Relaxed structures: Fm-3m Pt(110) on P6222 NbSi2(10-10)

3 cells of Pt(110) on 1 of NbSi2(10-10), with [1-1-2] along [1-210]; the film is strained by −0.7% and −3.5% in the plane and +3.9% along its normal. The learned potential PET-MAD placed the film on the substrate, for up to three pairs of terminations. DFT then relaxed up to 6 Å on each side of the interface, with the rest of the substrate held and the rest of the film rigid, and the same atoms of each slab alone.

The interface (Nb9Pt27Si18), relaxed in r2SCAN+rVV10:
54
Lattice="4.7846 0 0 0 6.5756 0 0 0 38.4" pbc="T T F"
Si 2.398 2.194 7.194
Nb 1.26 4.39 7.871
Nb 3.525 6.571 7.869
Si 0.001 2.194 8.54
Si 1.131 0.041 9.113
Si 3.649 4.344 9.116
Nb 2.39 2.193 9.924
Si 1.14 4.407 10.505
Si 3.647 6.554 10.505
Si 4.782 2.191 11.156
Nb 1.196 0 11.946
Nb 3.59 4.386 11.946
Si 2.392 2.192 12.683
Si 3.532 0 13.341
Si 1.253 4.384 13.341
Nb 0 2.192 14.005
Si 3.534 4.393 14.647
Si 1.251 6.567 14.648
Si 2.393 2.192 15.301
Nb 3.597 0.031 16.091
Nb 1.188 4.353 16.091
Si 0 2.192 16.937
Si 1.198 0.024 17.342
Si 3.587 4.359 17.342
Nb 2.393 2.191 18.151
Si 3.829 0.075 18.879
Si 0.956 4.307 18.878
Pt 3.295 4.409 19.738
Pt 1.492 6.548 19.738
Pt 0.001 2.191 19.753
Pt 2.394 2.189 21.211
Pt 3.955 0.002 21.336
Pt 0.835 4.378 21.335
Pt 0.003 2.189 22.735
Pt 1.595 0.007 22.754
Pt 3.197 4.37 22.754
Pt 2.397 2.188 24.167
Pt 0.798 4.378 24.189
Pt 3.995 6.574 24.19
Pt 0.005 2.188 25.627
Pt 3.194 4.38 25.627
Pt 1.6 6.572 25.627
Pt 2.396 2.188 27.053
Pt 0.802 4.38 27.053
Pt 3.991 6.572 27.053
Pt 0.004 2.189 28.505
Pt 3.194 4.38 28.505
Pt 1.599 6.572 28.505
Pt 2.398 2.191 30.012
Pt 0.803 4.383 30.012
Pt 3.993 6.574 30.012
Pt 0.007 2.191 31.285
Pt 3.197 4.383 31.285
Pt 1.602 6.574 31.285

The strained slab of Fm-3m Pt(110) alone (Pt27), relaxed in r2SCAN+rVV10:
27
Lattice="4.7846 0 0 0 6.5756 0 0 0 25.6" pbc="T T F"
Pt 0.017 2.179 7.192
Pt 3.207 4.371 7.192
Pt 1.612 6.563 7.192
Pt 2.409 2.179 8.452
Pt 0.815 4.371 8.452
Pt 4.004 6.563 8.452
Pt 0.017 2.179 9.964
Pt 3.206 4.371 9.964
Pt 1.612 6.563 9.964
Pt 2.409 2.179 11.365
Pt 0.814 4.371 11.365
Pt 4.004 6.563 11.365
Pt 0.016 2.179 12.806
Pt 3.206 4.37 12.806
Pt 1.611 6.562 12.806
Pt 2.408 2.179 14.232
Pt 0.813 4.371 14.232
Pt 4.003 6.563 14.232
Pt 0.016 2.179 15.684
Pt 3.205 4.371 15.684
Pt 1.611 6.563 15.684
Pt 2.41 2.182 17.191
Pt 0.815 4.374 17.191
Pt 4.005 6.565 17.191
Pt 0.019 2.182 18.465
Pt 3.208 4.373 18.465
Pt 1.613 6.565 18.465

The interface (Nb9Pt27Si18), relaxed in r2SCAN+rVV10:
54
Lattice="4.7846 0 0 0 6.5756 0 0 0 38.4" pbc="T T F"
Si 1.038 0.24 7.269
Si 3.747 4.141 7.273
Si 2.395 2.189 7.674
Nb 1.241 4.4 8.389
Nb 3.549 6.554 8.391
Si 0.004 2.189 8.992
Si 3.656 4.407 9.83
Si 1.129 6.552 9.825
Nb 2.393 2.191 10.449
Si 3.642 0.017 11.095
Si 1.143 4.366 11.093
Si 0.001 2.192 11.713
Nb 1.196 0 12.495
Nb 3.588 4.384 12.495
Si 2.395 2.191 13.233
Si 1.256 4.388 13.915
Si 3.527 6.565 13.931
Nb 0.003 2.192 14.533
Si 3.537 4.388 15.248
Si 1.238 6.568 15.233
Si 2.389 2.183 15.845
Nb 1.22 4.375 16.643
Nb 3.554 6.572 16.668
Si 4.763 2.217 17.29
Si 1.086 0.017 18.063
Si 3.74 4.404 18.223
Nb 2.401 2.219 18.582
Pt 1.007 4.209 19.53
Pt 2.866 6.19 19.57
Pt 4.734 1.604 19.689
Pt 3.553 3.899 20.964
Pt 2.123 1.692 21.242
Pt 0.449 6.109 21.288
Pt 4.468 1.754 22.638
Pt 1.276 3.907 22.558
Pt 2.893 6.066 22.623
Pt 3.7 3.926 24.03
Pt 2.095 1.739 24.066
Pt 0.523 6.103 24.076
Pt 4.503 1.729 25.496
Pt 1.313 3.921 25.496
Pt 2.908 6.113 25.496
Pt 2.11 1.729 26.922
Pt 3.705 3.921 26.922
Pt 0.515 6.113 26.922
Pt 4.503 1.729 28.373
Pt 1.313 3.92 28.373
Pt 2.908 6.112 28.373
Pt 2.112 1.726 29.88
Pt 3.707 3.918 29.88
Pt 0.517 6.11 29.88
Pt 4.505 1.727 31.154
Pt 1.315 3.918 31.154
Pt 2.91 6.11 31.154

The interface (Nb9Pt27Si18), relaxed in r2SCAN+rVV10:
54
Lattice="4.7846 0 0 0 6.5756 0 0 0 38.4" pbc="T T F"
Nb 4.781 2.188 7.076
Si 3.651 4.39 7.48
Si 1.13 6.562 7.47
Si 2.389 2.19 8.111
Nb 3.605 0.016 8.901
Nb 1.181 4.37 8.899
Si 0.003 2.193 9.696
Si 1.157 0.003 10.272
Si 3.627 4.379 10.272
Nb 2.391 2.191 10.98
Si 1.134 4.39 11.598
Si 3.652 6.57 11.602
Si 0 2.192 12.264
Nb 1.196 0 13.02
Nb 3.588 4.384 13.02
Si 2.381 2.197 13.75
Si 3.54 0.006 14.416
Si 1.227 4.399 14.439
Nb 4.774 2.204 15.146
Si 1.289 0.009 15.771
Si 3.484 4.386 15.76
Si 2.37 2.219 16.358
Nb 3.651 6.545 17.077
Nb 1.092 4.437 17.17
Si 4.682 2.272 17.956
Pt 2.334 2.192 18.766
Si 3.971 4.581 19.047
Si 1.972 6.46 19.01
Pt 4.596 0.606 19.68
Pt 1.712 4.418 20.02
Pt 2.406 0.231 21.353
Pt 0.804 2.357 21.449
Pt 4.093 4.597 21.381
Pt 0.007 0.205 22.832
Pt 3.204 2.399 22.775
Pt 1.627 4.596 22.842
Pt 2.397 0.231 24.257
Pt 0.791 2.408 24.261
Pt 3.982 4.596 24.253
Pt 4.776 0.225 25.702
Pt 3.182 2.417 25.702
Pt 1.587 4.609 25.702
Pt 2.384 0.225 27.128
Pt 0.789 2.417 27.128
Pt 3.978 4.609 27.128
Pt 4.776 0.226 28.579
Pt 3.181 2.418 28.579
Pt 1.586 4.609 28.579
Pt 2.385 0.228 30.087
Pt 0.79 2.42 30.087
Pt 3.98 4.612 30.087
Pt 4.779 0.228 31.36
Pt 3.184 2.42 31.36
Pt 1.589 4.611 31.36
